Relaxed point defects in LaCoGe3 (I4mm)

Each is one defect in a periodic cell, named by the atoms that it adds and removes. Nearby atoms may have rearranged, and its site needn't be the most stable one. Unless it was free, the lattice is the bulk crystal's, which may come from another functional.

One interstitial H atom (Co2Ge6HLa2), relaxed in r2SCAN with the lattice free:
11
Lattice="4.402 4.3477 -0.0544 -8.8063 -8.8166 9.9922 15.4098 11.0517 -14.9622" pbc="T T T"
H 11.147 7.929 -10.767
Ge 8.919 6.641 -7.698
Ge 11.154 8.769 -7.733
Ge 6.757 4.441 -2.825
Ge 4.531 2.148 -2.675
La 4.522 4.354 -0.152
Ge 2.35 2.17 0.502
Co 0.133 0.053 3.188
La -2.046 -2.225 4.858
Ge -4.28 -4.478 5.619
Co -6.465 -6.584 8.184
